Relaxed surfaces of Mg3Nb6O11 (P-3m1)

Miller indices refer to the conventional cell with roughly a = 6.0 Å, c = 7.5 Å. A slab's termination, or an adsorbate's site, needn't be the most stable one. Unless it was free, the lattice is the bulk crystal's, which may come from another functional.

A (0001) slab (12 Mg, 24 Nb and 44 O atoms), relaxed in r2SCAN:
80
Lattice="6.0488 0 0 0 10.4769 0 0 0 29.7143" pbc="T T F"
Mg 0 10.45 7.451
Mg 0 3.462 8.338
Mg 3.024 8.757 8.355
O 0 1.573 8.62
O 1.38 9.678 8.637
O 4.669 9.678 8.637
O 1.567 4.385 8.761
O 4.482 4.385 8.761
O 3.024 6.939 8.777
O 3.024 1.714 8.958
O 0 7.009 8.951
Nb 3.024 3.627 9.926
Nb 1.626 6.037 9.928
Nb 4.423 6.037 9.928
Nb 1.421 0.823 10.013
Nb 4.628 0.823 10.013
Nb 0 8.817 10.018
O 1.496 2.61 11.131
O 4.552 2.61 11.131
O 0 5.231 11.14
O 1.52 7.876 11.135
O 4.529 7.876 11.135
O 3.024 10.449 11.118
Nb 0 1.621 12.277
Nb 1.626 4.436 12.252
Nb 4.423 4.436 12.252
Nb 3.024 6.848 12.256
Nb 1.398 9.663 12.28
Nb 4.65 9.663 12.28
O 0 3.495 13.444
O 3.024 8.729 13.456
O 1.416 0.816 13.576
O 4.633 0.816 13.576
O 3.024 3.6 13.554
O 1.609 6.057 13.553
O 4.44 6.057 13.553
O 0 8.845 13.577
Mg 3.024 1.752 14.296
Mg 0 6.978 14.282
Mg 3.024 5.233 14.841
Mg 0 0.005 14.874
Mg 0 3.487 15.418
Mg 3.024 8.738 15.432
O 1.608 4.423 16.138
O 4.441 4.423 16.138
O 3.024 6.87 16.138
O 0 1.638 16.161
O 1.415 9.659 16.161
O 4.634 9.659 16.161
O 3.024 1.744 16.27
O 0 6.987 16.258
Nb 3.024 3.618 17.438
Nb 1.626 6.052 17.434
Nb 4.423 6.052 17.434
Nb 1.399 0.803 17.463
Nb 4.65 0.803 17.463
Nb 0 8.867 17.458
O 3.024 0.007 18.574
O 1.528 2.628 18.583
O 4.521 2.628 18.583
O 0 5.266 18.596
O 1.505 7.839 18.58
O 4.544 7.839 18.58
Nb 1.603 4.415 19.701
Nb 4.446 4.415 19.701
Nb 3.024 6.899 19.697
Nb 0 1.611 19.788
Nb 1.399 9.679 19.786
Nb 4.65 9.679 19.786
O 0 3.525 20.756
O 3.024 8.707 20.763
O 0 8.776 20.937
O 1.457 0.853 20.953
O 4.591 0.853 20.953
O 3.024 3.666 21.094
O 1.645 6.037 21.077
O 4.404 6.037 21.077
Mg 3.024 1.776 21.376
Mg 0 6.958 21.359
Mg 3.024 5.265 22.263

A (0001) slab with CO added as an adsorbate (1 C, 12 Mg, 24 Nb and 45 O atoms), relaxed in r2SCAN with the first 41 atoms held:
82
Lattice="6.0488 0 0 0 10.4769 0 0 0 29.7143" pbc="T T F"
Mg 0 10.45 6.201
Mg 0 3.462 7.088
Mg 3.024 8.757 7.105
O 0 1.573 7.37
O 1.38 9.678 7.387
O 4.669 9.678 7.387
O 1.567 4.385 7.511
O 4.482 4.385 7.511
O 3.024 6.939 7.527
O 3.024 1.714 7.708
O 0 7.009 7.701
Nb 3.024 3.627 8.676
Nb 1.626 6.037 8.678
Nb 4.423 6.037 8.678
Nb 1.421 0.823 8.763
Nb 4.628 0.823 8.763
Nb 0 8.817 8.768
O 1.496 2.61 9.881
O 4.552 2.61 9.881
O 0 5.231 9.89
O 1.52 7.876 9.885
O 4.529 7.876 9.885
O 3.024 10.449 9.868
Nb 0 1.621 11.027
Nb 1.626 4.436 11.002
Nb 4.423 4.436 11.002
Nb 3.024 6.848 11.006
Nb 1.398 9.663 11.03
Nb 4.65 9.663 11.03
O 0 3.495 12.194
O 3.024 8.729 12.206
O 1.416 0.816 12.326
O 4.633 0.816 12.326
O 3.024 3.6 12.304
O 1.609 6.057 12.303
O 4.44 6.057 12.303
O 0 8.845 12.327
Mg 3.024 1.752 13.046
Mg 0 6.978 13.032
Mg 0 0.005 13.624
Mg 3.024 5.233 13.591
Mg 0 3.479 14.16
Mg 3.024 8.746 14.171
O 0 1.635 14.907
O 1.599 4.428 14.892
O 4.45 4.428 14.892
O 3.024 6.885 14.897
O 1.418 9.648 14.922
O 4.631 9.648 14.922
O 3.024 1.746 15.017
O 0 6.987 15.014
Nb 1.397 0.803 16.217
Nb 4.652 0.803 16.217
Nb 3.024 3.622 16.184
Nb 1.634 6.052 16.181
Nb 4.415 6.052 16.181
Nb 0 8.88 16.211
O 3.024 0.005 17.318
O 1.528 2.632 17.329
O 4.521 2.632 17.329
O 1.417 7.795 17.427
O 4.632 7.795 17.427
O 0 5.365 17.458
Nb 3.024 6.897 18.447
Nb 0 1.632 18.535
Nb 1.619 4.399 18.46
Nb 4.43 4.399 18.46
Nb 1.399 9.723 18.56
Nb 4.65 9.723 18.56
Mg 0 6.961 19.208
O 0 3.528 19.523
O 3.024 8.731 19.498
O 1.459 0.888 19.72
O 4.59 0.888 19.72
O 0 8.799 19.669
O 1.63 6.057 19.778
O 4.419 6.057 19.778
O 3.024 3.692 19.885
Mg 3.024 1.799 20.158
Mg 3.024 5.36 20.956
C 3.024 5.288 23.145
O 3.024 5.25 24.287

A (0001) slab with CO added as an adsorbate (1 C, 12 Mg, 24 Nb and 45 O atoms), relaxed in r2SCAN with the first 41 atoms held:
82
Lattice="6.0488 0 0 0 10.4769 0 0 0 29.7143" pbc="T T F"
Mg 0 10.45 6.201
Mg 0 3.462 7.088
Mg 3.024 8.757 7.105
O 0 1.573 7.37
O 1.38 9.678 7.387
O 4.669 9.678 7.387
O 1.567 4.385 7.511
O 4.482 4.385 7.511
O 3.024 6.939 7.527
O 3.024 1.714 7.708
O 0 7.009 7.701
Nb 3.024 3.627 8.676
Nb 1.626 6.037 8.678
Nb 4.423 6.037 8.678
Nb 1.421 0.823 8.763
Nb 4.628 0.823 8.763
Nb 0 8.817 8.768
O 1.496 2.61 9.881
O 4.552 2.61 9.881
O 0 5.231 9.89
O 1.52 7.876 9.885
O 4.529 7.876 9.885
O 3.024 10.449 9.868
Nb 0 1.621 11.027
Nb 1.626 4.436 11.002
Nb 4.423 4.436 11.002
Nb 3.024 6.848 11.006
Nb 1.398 9.663 11.03
Nb 4.65 9.663 11.03
O 0 3.495 12.194
O 3.024 8.729 12.206
O 1.416 0.816 12.326
O 4.633 0.816 12.326
O 3.024 3.6 12.304
O 1.609 6.057 12.303
O 4.44 6.057 12.303
O 0 8.845 12.327
Mg 3.024 1.752 13.046
Mg 0 6.978 13.032
Mg 0 0.005 13.624
Mg 3.024 5.233 13.591
Mg 0.001 3.478 14.162
Mg 3.025 8.749 14.174
O 0.001 1.629 14.904
O 1.598 4.436 14.884
O 4.452 4.436 14.883
O 3.024 6.89 14.897
O 1.416 9.645 14.927
O 4.634 9.645 14.927
O 3.025 1.737 15.016
O 0.001 6.992 15.017
Nb 1.398 0.802 16.218
Nb 4.653 0.802 16.218
Nb 3.026 3.623 16.167
Nb 1.636 6.057 16.183
Nb 4.415 6.058 16.182
Nb 0.001 8.878 16.22
O 1.516 2.637 17.3
O 4.536 2.638 17.299
O 3.025 10.471 17.313
O 1.422 7.797 17.438
O 4.627 7.799 17.434
O 0.003 5.372 17.451
Nb 1.621 4.385 18.439
Nb 4.432 4.386 18.436
Nb 0.002 1.642 18.548
Nb 3.026 6.894 18.456
Nb 1.407 9.734 18.573
Nb 4.644 9.735 18.573
Mg 0.006 6.954 19.242
O 0.002 3.532 19.517
O 3.026 8.733 19.506
O 1.486 0.915 19.707
O 4.568 0.915 19.707
O 0.001 8.803 19.674
O 3.028 3.662 19.791
O 1.64 6.038 19.799
O 4.419 6.041 19.795
Mg 3.026 1.795 20.398
Mg 3.032 5.27 20.93
C 3.02 2.967 22.544
O 3.011 4.144 22.68

A (0001) slab (12 Mg, 24 Nb and 44 O atoms), relaxed in r2SCAN with the first 41 atoms held:
80
Lattice="6.0488 0 0 0 10.4769 0 0 0 29.7143" pbc="T T F"
Mg 0 10.45 6.201
Mg 0 3.462 7.088
Mg 3.024 8.757 7.105
O 0 1.573 7.37
O 1.38 9.678 7.387
O 4.669 9.678 7.387
O 1.567 4.385 7.511
O 4.482 4.385 7.511
O 3.024 6.939 7.527
O 3.024 1.714 7.708
O 0 7.009 7.701
Nb 3.024 3.627 8.676
Nb 1.626 6.037 8.678
Nb 4.423 6.037 8.678
Nb 1.421 0.823 8.763
Nb 4.628 0.823 8.763
Nb 0 8.817 8.768
O 1.496 2.61 9.881
O 4.552 2.61 9.881
O 0 5.231 9.89
O 1.52 7.876 9.885
O 4.529 7.876 9.885
O 3.024 10.449 9.868
Nb 0 1.621 11.027
Nb 1.626 4.436 11.002
Nb 4.423 4.436 11.002
Nb 3.024 6.848 11.006
Nb 1.398 9.663 11.03
Nb 4.65 9.663 11.03
O 0 3.495 12.194
O 3.024 8.729 12.206
O 1.416 0.816 12.326
O 4.633 0.816 12.326
O 3.024 3.6 12.304
O 1.609 6.057 12.303
O 4.44 6.057 12.303
O 0 8.845 12.327
Mg 3.024 1.752 13.046
Mg 0 6.978 13.032
Mg 0 0.005 13.624
Mg 3.024 5.233 13.591
Mg 0 3.482 14.162
Mg 3.024 8.745 14.172
O 0 1.635 14.903
O 1.6 4.429 14.891
O 4.449 4.429 14.891
O 3.024 6.884 14.896
O 1.418 9.648 14.92
O 4.631 9.648 14.92
O 3.024 1.746 15.017
O 0 6.987 15.017
Nb 1.397 0.805 16.213
Nb 4.652 0.805 16.213
Nb 3.024 3.622 16.184
Nb 1.634 6.053 16.184
Nb 4.414 6.053 16.184
Nb 0 8.88 16.21
O 3.024 0.004 17.315
O 1.521 2.632 17.319
O 4.528 2.632 17.319
O 0 5.362 17.449
O 1.419 7.802 17.423
O 4.63 7.802 17.423
Nb 3.024 6.901 18.447
Nb 0 1.635 18.531
Nb 1.618 4.399 18.456
Nb 4.431 4.399 18.456
Nb 1.399 9.726 18.558
Nb 4.65 9.726 18.558
Mg 0 6.961 19.229
O 0 3.534 19.514
O 3.024 8.731 19.496
O 1.461 0.894 19.716
O 4.588 0.894 19.716
O 0 8.803 19.668
O 1.636 6.055 19.781
O 4.413 6.055 19.781
O 3.024 3.693 19.88
Mg 3.024 1.8 20.179
Mg 3.024 5.35 20.96

A (01-11) slab (9 Mg, 18 Nb and 33 O atoms), relaxed in r2SCAN with the first 20 atoms held:
60
Lattice="6.049 0 0 -3.0245 9.121 0 0 0 26.6925" pbc="T T F"
O 3.025 2.887 11.704
O 3.025 6.162 11.678
Nb 1.624 1.352 11.774
Nb 4.425 1.352 11.774
O 0 6.139 11.832
Nb -1.401 7.674 11.762
Nb 1.401 7.674 11.762
O 3.025 9.074 11.768
O 0 2.865 11.858
Mg 3.025 4.547 12.811
Nb 0 9.068 13.748
O -1.414 7.546 13.838
O 1.414 7.546 13.838
O 1.512 1.457 13.913
O 4.537 1.457 13.913
Mg 0 6.018 13.913
O -1.414 4.489 13.988
O 1.414 4.489 13.988
Nb 0 2.967 14.077
Mg 3.025 7.488 15.014
O 3.025 3.765 6.709
O 0 6.139 6.972
O 3.025 8.82 7.252
Nb -1.578 4.782 7.469
Nb 1.578 4.782 7.469
O 0 3.407 7.556
Nb -1.595 7.471 7.598
Nb 1.595 7.471 7.598
O 0 8.798 7.649
Mg 0 1.582 8.391
Nb 3.025 6.046 9.439
O 1.617 4.486 9.499
O 4.432 4.486 9.499
O 1.607 1.503 9.643
O 4.443 1.503 9.643
O -1.5 7.567 9.62
O 1.5 7.567 9.62
Mg 3.025 3.003 9.703
Nb 0 9.107 9.803
Mg 0 4.459 10.717
O 3.025 0.051 16.003
Nb 1.364 1.542 16.042
Nb 4.685 1.542 16.042
O 0 5.927 15.99
Nb -1.355 4.316 16.067
Nb 1.355 4.316 16.067
O 3.025 2.914 16.212
O 3.025 5.868 16.168
O 3.025 9.074 16.18
Mg 0 7.548 17.2
Nb 0 2.989 18.022
Nb 3.025 5.965 18.086
O 1.403 1.451 18.208
O 4.646 1.451 18.208
Mg 3.025 8.956 18.184
Mg 3.025 2.685 18.301
O 1.691 4.327 18.271
O 4.358 4.327 18.271
O -1.701 7.323 18.285
O 1.701 7.323 18.285

A (10-10) slab (6 Mg, 12 Nb and 22 O atoms), relaxed in r2SCAN:
40
Lattice="6.049 0 0 0 7.4666 0 0 0 25.2572" pbc="T T F"
O 1.673 3.733 7.452
O 6.009 1.431 8.379
Nb 2.907 4.849 8.395
O 3.064 1.254 8.482
Mg 6.034 7.039 8.604
Nb 1.653 2.556 9.074
O 4.437 6.139 9.14
O 1.597 6.152 9.189
Nb 4.469 2.454 9.29
O 0.004 3.705 10.012
Mg 3.007 7.44 10.026
O 1.6 1.248 10.842
Nb 1.623 4.826 10.81
Nb 4.429 4.832 10.781
O 4.423 1.264 10.909
Nb 2.972 2.58 11.642
O 3.037 6.143 11.612
O 6.048 6.055 11.71
Mg 0.028 0.569 11.825
O 1.488 3.731 12.626
O 4.512 3.735 12.631
Mg 3.053 6.898 13.433
O 3.024 1.412 13.547
O 0.013 1.324 13.645
Nb 5.997 4.886 13.615
O 1.398 6.203 14.349
Nb 4.647 2.64 14.447
O 4.625 6.219 14.415
Nb 1.404 2.635 14.477
Mg 6.031 0.027 15.231
O 3.029 3.762 15.245
Nb 1.444 5.012 15.967
O 1.413 1.327 16.117
O 4.622 1.315 16.068
Nb 4.678 4.911 16.184
Mg 3.009 0.428 16.653
O 0.04 6.213 16.776
Nb 5.932 2.617 16.863
O 2.985 6.036 16.878
O 4.697 3.734 17.805

A (12-32) slab (18 Mg, 36 Nb and 66 O atoms), relaxed in r2SCAN with the first 42 atoms held:
120
Lattice="9.6094 0 0 1.9938 14.0761 0 0 0 25.2753" pbc="T T F"
O 3.853 6.634 10.888
O 9.654 13.672 10.888
Nb 2.013 7.684 11.218
O 0.898 0.57 11.279
O 6.617 7.479 11.253
O 3.8 1.532 11.429
Mg 9.166 4.959 11.448
Nb 4.67 8.519 11.498
O 9.725 8.469 11.543
Nb 8.618 1.365 11.627
Mg 1.904 2.33 11.763
O 6.709 2.33 11.763
Nb 4.799 3.294 11.899
Nb 10.741 10.216 12.028
O 5.686 10.267 11.983
O 9.617 3.127 12.097
Mg 6.245 13.777 12.079
O 2.91 4.089 12.247
Nb 3.788 11.052 12.308
O 8.794 11.257 12.273
O 5.757 5.064 12.638
O 1.949 12.102 12.638
O 8.604 6.039 13.028
O 4.713 12.948 13.003
Nb 9.719 13.153 12.967
O 1.896 7.001 13.178
Mg 7.262 10.428 13.197
Nb 2.766 13.988 13.247
O 7.821 13.937 13.292
Nb 6.714 6.834 13.376
O 4.805 7.798 13.512
Mg 9.609 7.798 13.512
Nb 2.895 8.763 13.648
O 1.788 1.66 13.733
Nb 6.843 1.609 13.777
Mg 2.348 5.169 13.828
O 7.713 8.596 13.846
O 4.896 2.649 14.022
O 10.615 9.558 13.996
Nb 9.5 2.444 14.057
O 7.661 3.495 14.387
O 3.853 10.533 14.387
O 3.828 2.877 7.49
Nb 8.078 11.477 7.691
O 6.698 3.883 7.83
O 2.506 10.386 7.786
O 9.725 4.804 7.989
O 5.976 11.781 8.02
Nb 4.787 4.447 8.08
Nb 10.772 11.651 8.155
Mg 7.742 5.55 8.323
O 2.984 5.682 8.309
O 11.356 13.525 8.386
O 5.781 6.343 8.607
Mg 9.956 3 8.73
Nb 0.999 6.347 8.696
Mg 4.099 7.405 8.669
O 8.919 7.195 8.777
Nb 6.733 13.404 8.778
Nb 7.48 0.019 8.871
O 2.957 0.366 8.859
O 5.736 1.21 9.036
O 2.123 8.045 9.123
Nb 3.86 2.229 9.358
O 7.704 10.183 9.441
O 8.482 2.014 9.473
O 4.733 9.087 9.498
Mg 3.4 13.555 9.614
Nb 6.551 3.071 9.688
O 1.97 3.035 9.799
Nb 2.869 9.936 9.827
Mg 5.788 10.827 9.803
O 10.618 10.937 10.052
Nb 8.702 11.892 10.135
O 7.625 4.825 10.233
Mg 8.128 8.397 10.215
Nb 3.073 4.733 10.283
O 3.872 11.687 10.318
O 1.064 5.749 10.52
Nb 5.728 5.575 10.572
O 6.777 12.616 10.578
Nb 5.787 4.566 14.696
O 0.819 4.396 14.757
O 6.705 11.523 14.784
O 9.624 12.456 14.93
Mg 3.378 1.794 15
Nb 8.422 5.436 15.038
O 3.87 5.285 15.055
Nb 4.812 12.34 15.173
O 2.907 13.246 15.248
Nb 8.664 0.118 15.428
O 9.522 7.183 15.427
Mg 7.766 13.29 15.356
Nb 4.934 7.059 15.575
O 3.866 0.002 15.692
Mg 10.016 10.616 15.726
O 6.792 0.998 15.765
O 2.965 8.024 15.836
Nb 7.559 7.984 15.809
O 9.404 1.982 16.168
Nb 3.908 9.983 16.275
O 5.703 8.905 16.376
O 2.591 2.909 16.491
Mg 1.481 7.055 16.536
O 8.387 9.764 16.469
Mg 7.435 2.682 16.555
Nb 0.86 3.733 16.567
O 5.753 3.761 16.671
Nb 6.551 10.874 16.7
Mg 3.692 4.575 16.946
O 2.123 10.605 16.944
O 8.513 4.356 16.973
Nb 6.606 5.587 17.116
O 1.732 5.28 17.305
Nb 2.935 12.44 17.278
O 7.57 12.556 17.264
O 10.927 13.426 17.317
O 4.773 6.209 17.477
Nb 5.72 13.181 17.558
O 4.09 13.071 18.655

A (12-32) slab (18 Mg, 36 Nb and 66 O atoms), relaxed in r2SCAN with the first 45 atoms held:
120
Lattice="9.6094 0 0 1.9938 14.0761 0 0 0 24.9456" pbc="T T F"
O 1.006 1.76 10.498
O 6.89 8.927 10.523
Nb 1.884 8.722 10.559
O 3.853 2.734 10.888
O 9.654 9.772 10.888
Nb 7.815 10.823 11.218
O 6.7 3.709 11.279
O 2.809 10.618 11.253
O 9.601 4.671 11.429
Mg 5.358 8.098 11.448
O 5.917 11.608 11.543
Nb 10.471 11.658 11.498
Nb 4.81 4.504 11.627
O 2.901 5.469 11.763
Mg 7.705 5.469 11.763
Nb 0.991 6.433 11.899
Nb 6.933 13.355 12.028
O 11.488 13.406 11.983
Mg 0.444 2.84 12.079
O 5.81 6.266 12.097
O 8.711 7.228 12.247
Nb 7.596 0.114 12.308
O 2.993 0.319 12.273
O 5.757 1.165 12.638
O 1.949 8.203 12.638
O 8.521 2.01 13.003
Nb 3.917 2.215 12.967
O 4.796 9.178 13.028
Nb 6.574 3.051 13.247
O 7.697 10.14 13.178
Mg 3.454 13.566 13.197
O 2.019 3 13.292
Nb 2.907 9.973 13.376
Mg 5.802 10.937 13.512
O 10.606 10.937 13.512
Nb 8.697 11.902 13.648
O 7.59 4.798 13.733
Nb 3.036 4.748 13.777
Mg 8.149 8.308 13.828
O 3.906 11.735 13.846
O 1.089 5.788 14.022
O 6.807 12.697 13.996
Nb 5.692 5.583 14.057
O 3.853 6.634 14.387
O 9.654 13.672 14.387
O 3.674 0.35 6.577
O 9.635 6.004 7.489
Nb 2.048 0.237 7.705
O 2.889 7.045 7.825
O 8.381 13.755 7.903
O 0.152 0.776 8.004
Nb 4.875 0.757 7.978
O 5.91 7.983 7.985
Nb 10.581 7.588 8.075
O 5.537 2.614 8.292
Mg 3.929 8.715 8.328
O 8.78 8.84 8.307
O 1.96 9.494 8.597
Nb 1.058 2.467 8.658
Mg 6.166 6.196 8.717
Nb 6.806 9.527 8.692
Mg 9.896 10.559 8.69
O 5.1 10.368 8.776
O 8.858 3.46 8.866
Nb 3.735 3.246 8.978
O 1.979 4.366 9.034
O 7.939 11.229 9.102
Nb 9.68 5.364 9.362
O 4.701 5.193 9.451
O 10.535 12.252 9.506
O 3.844 13.29 9.525
Mg 7.26 2.639 9.601
Nb 2.745 6.247 9.691
O 7.779 6.156 9.791
Nb 8.665 13.105 9.869
Mg 11.544 14.035 9.887
O 4.823 0.029 10.01
Nb 2.914 0.926 10.093
O 3.812 7.99 10.235
O 7.689 0.79 10.325
Nb 8.873 7.868 10.278
Mg 4.317 11.492 10.265
O 0.929 0.635 14.71
Nb 1.978 7.711 14.696
O 6.62 7.527 14.754
O 3.822 1.561 14.961
Nb 4.621 8.562 15.031
Nb 8.612 1.377 15.137
Mg 9.178 4.885 15.062
O 9.672 8.456 15.058
O 6.7 2.328 15.226
Nb 4.834 3.324 15.438
O 5.747 10.298 15.42
Mg 1.922 2.434 15.471
Nb 10.76 10.22 15.573
Mg 6.273 13.764 15.675
O 9.611 3.087 15.827
O 2.968 4.17 15.775
Nb 3.799 11.091 15.809
O 8.84 11.277 15.808
O 5.602 5.185 16.141
O 1.969 12.061 16.338
Nb 9.825 13.257 16.413
O 8.395 6.084 16.501
Mg 7.357 10.264 16.487
O 4.726 12.838 16.493
Nb 2.937 13.958 16.529
Mg 3.63 5.841 16.588
Nb 6.676 6.924 16.585
O 1.94 6.916 16.679
Mg 9.513 7.736 16.945
O 7.939 13.835 16.885
O 4.707 7.514 16.992
Nb 6.53 1.629 17.123
Nb 2.811 8.739 17.115
O 1.732 1.497 17.278
O 7.556 8.481 17.277
O 5.176 2.868 17.498
O 10.588 9.379 17.474
Nb 9.234 1.829 17.573

A (0001) slab (6 Mg, 12 Nb and 22 O atoms), relaxed in r2SCAN with the first 17 atoms held:
40
Lattice="6.049 0 0 -3.0245 5.2386 0 0 0 29.1421" pbc="T T F"
Nb 0 1.617 12.265
Nb -1.624 4.43 12.265
Nb 1.624 4.43 12.265
O 0 3.492 13.455
O 1.414 0.817 13.562
O 4.635 0.817 13.562
O 3.025 3.606 13.562
Mg 3.025 1.746 14.286
Mg 0 0 14.857
Mg 0 3.492 15.428
O 0 1.633 16.151
O -1.61 4.422 16.151
O 1.61 4.422 16.151
O 3.025 1.746 16.258
Nb 1.401 0.809 17.448
Nb 4.648 0.809 17.448
Nb 3.025 3.621 17.448
Mg 0 0 7.415
Mg 0 3.492 8.309
O 0 1.607 8.613
O -1.633 4.435 8.613
O 1.633 4.435 8.613
O 3.025 1.746 8.954
Nb 1.414 0.816 9.992
Nb 4.635 0.816 9.992
Nb 3.025 3.606 9.992
O -1.499 2.627 11.111
O 1.499 2.627 11.111
O 0 5.223 11.111
O 3.025 0.008 18.557
O 1.519 2.615 18.557
O 4.53 2.615 18.557
Nb 0 1.624 19.768
Nb -1.618 4.427 19.768
Nb 1.618 4.427 19.768
O 0 3.492 20.745
O 1.45 0.837 20.933
O 4.599 0.837 20.933
O 3.025 3.564 20.933
Mg 3.025 1.746 21.382

A (11-22) slab (15 Mg, 30 Nb and 55 O atoms), relaxed in r2SCAN with the first 37 atoms held:
100
Lattice="9.6094 0 0 0 10.4772 0 0 0 26.2373" pbc="T T F"
Mg 4.341 1.746 10.981
Nb 6.933 9.669 10.991
O 1.878 9.661 11.059
Nb 6.793 4.43 11.165
Nb 9.59 8.86 11.341
O 4.903 3.606 11.437
O 4.986 8.731 11.504
O 7.75 2.619 11.797
O 7.75 7.858 11.797
O 0.905 6.985 12.09
O 0.988 1.633 12.157
Nb 5.911 6.856 12.253
Nb 8.708 0.809 12.429
O 4.013 6.055 12.536
Mg 1.55 3.492 12.613
Nb 8.568 6.047 12.603
O 3.89 0.817 12.688
Mg 1.994 0 12.972
O 6.798 0 12.972
Nb 5.029 4.43 13.341
Mg 2.437 6.985 13.332
O 0.098 9.661 13.256
O 9.584 4.422 13.409
Nb 4.889 9.669 13.515
Nb 7.686 3.621 13.691
O 2.999 8.844 13.787
O 3.082 3.492 13.854
O 5.847 2.619 14.147
O 5.847 7.858 14.147
O 8.611 1.746 14.44
O 8.694 6.872 14.507
Nb 4.007 1.617 14.603
Nb 6.804 6.047 14.779
O 2.109 0.817 14.886
Nb 6.664 0.809 14.953
O 1.986 6.055 15.038
Mg 9.256 8.731 14.963
O 4.794 6.866 7.274
O 4.578 1.426 7.591
Nb 0.425 6.379 7.655
O 7.895 5.994 7.752
O 7.613 0.694 8.036
Mg 5.159 3.185 8.093
Nb 3.23 6.31 8.077
Nb 2.915 0.599 8.208
O 1.023 0.025 8.313
Mg 5.748 10.39 8.273
O 3.7 4.419 8.549
Mg 6.337 6.941 8.507
O 3.875 9.475 8.51
Nb 8.716 4.525 8.796
Nb 8.744 9.669 8.803
Nb 1.72 3.824 8.881
O 6.796 3.439 9.071
O 6.82 8.817 9.052
O 0.012 2.631 9.311
O 0.057 7.845 9.354
O 2.792 1.838 9.685
Nb 7.786 1.587 9.831
O 2.975 6.873 9.936
Nb 1.016 6.065 10.105
Nb 0.811 0.847 10.247
O 5.873 0.788 10.186
O 5.803 6.044 10.314
Mg 3.458 8.743 10.324
O 8.698 5.268 10.648
Mg 3.9 5.189 10.678
O 2.033 4.371 10.869
Mg 0.107 5.273 15.248
O 4.895 5.194 15.284
O 7.771 4.418 15.604
Nb 3.165 9.663 15.704
O 7.7 9.676 15.72
Mg 0.514 1.703 15.771
Nb 2.919 4.42 15.839
Nb 5.806 8.865 16.099
O 0.988 3.602 16.156
O 1.212 8.695 16.176
O 3.93 2.618 16.568
O 3.994 7.852 16.572
O 6.729 6.993 16.833
O 6.792 1.673 16.92
O 0.235 6.195 16.984
Nb 4.801 5.974 17.119
Nb 2.186 6.717 17.101
Nb 4.854 0.757 17.172
O 0.131 0.686 17.433
Mg 7.259 3.666 17.428
Mg 7.883 10.424 17.635
O 2.96 10.45 17.59
Nb 1.054 9.465 17.917
O 5.979 9.748 17.898
Nb 0.806 4.469 18.011
Mg 8.314 6.803 18.001
Nb 3.7 3.829 18.225
O 5.619 4.487 18.197
O 8.919 8.782 18.331
O 8.553 4.735 18.556
O 1.97 8.054 18.707
O 2.004 3.53 19.164

A (01-12) slab (12 Mg, 24 Nb and 44 O atoms), relaxed in r2SCAN:
80
Lattice="6.049 0 0 0 12.8655 0 0 0 28.2096" pbc="T T F"
O 6.019 12.733 8.073
O 1.538 8.159 8.209
O 4.45 8.16 8.21
Mg 6.019 6.972 8.757
Nb 2.994 7.107 8.818
O 1.558 5.595 8.946
O 4.43 5.595 8.946
Nb 1.425 12.062 9.145
Nb 4.565 12.062 9.145
O 2.995 10.674 9.258
Mg 2.994 4.324 9.607
Mg 6.019 4.259 9.733
Nb 1.383 9.503 9.978
Nb 4.606 9.503 9.978
O 1.589 2.961 10.137
O 4.4 2.961 10.137
O 2.994 7.839 10.543
O 6.019 8.089 10.466
Nb 2.995 1.457 10.665
O 1.477 0.025 11.036
O 4.513 0.025 11.036
Nb 6.019 11.407 11.397
O 2.995 4.837 11.614
O 6.019 4.76 11.681
O 1.399 9.981 11.974
O 4.591 9.981 11.974
Nb 1.593 3.397 12.164
Nb 4.397 3.397 12.164
Mg 2.995 6.695 12.179
Mg 6.019 8.527 12.517
O 6.019 2.076 12.619
Nb 1.61 0.767 13.036
Nb 4.38 0.767 13.036
Mg 2.995 10.282 13.147
O 1.369 7.145 13.165
O 4.62 7.145 13.165
O 6.019 12.202 13.467
O 2.995 12.204 13.645
Nb 6.019 5.721 13.727
O 1.483 4.233 14.105
O 4.507 4.233 14.105
Nb 2.995 2.744 14.483
O 6.019 9.127 14.564
O 2.995 9.128 14.743
O 1.596 1.321 15.044
O 4.394 1.321 15.044
Mg 6.019 11.049 15.063
Nb 1.356 7.698 15.174
Nb 4.634 7.698 15.174
O 2.995 6.389 15.591
Mg 2.995 12.804 15.693
Mg 6.019 1.77 16.03
Nb 1.372 5.068 16.046
Nb 4.617 5.068 16.046
O 1.566 11.349 16.235
O 4.423 11.349 16.235
O 2.995 3.705 16.529
O 6.019 3.628 16.595
Nb 2.995 9.924 16.813
O 1.488 8.44 17.174
O 4.501 8.44 17.174
Nb 6.019 7.008 17.544
O 2.994 0.376 17.744
O 6.019 0.626 17.667
O 1.375 5.504 18.073
O 4.614 5.504 18.072
Nb 1.581 11.828 18.231
Nb 4.408 11.828 18.231
Mg 2.995 4.206 18.476
Mg 6.019 4.141 18.603
O 6.019 10.657 18.952
Nb 1.54 9.269 19.065
Nb 4.449 9.269 19.065
O 1.406 2.87 19.263
O 4.582 2.87 19.263
Nb 6.019 1.358 19.392
Mg 2.994 1.493 19.453
O 1.426 0.305 20
O 4.562 0.306 20
O 2.995 8.598 20.137
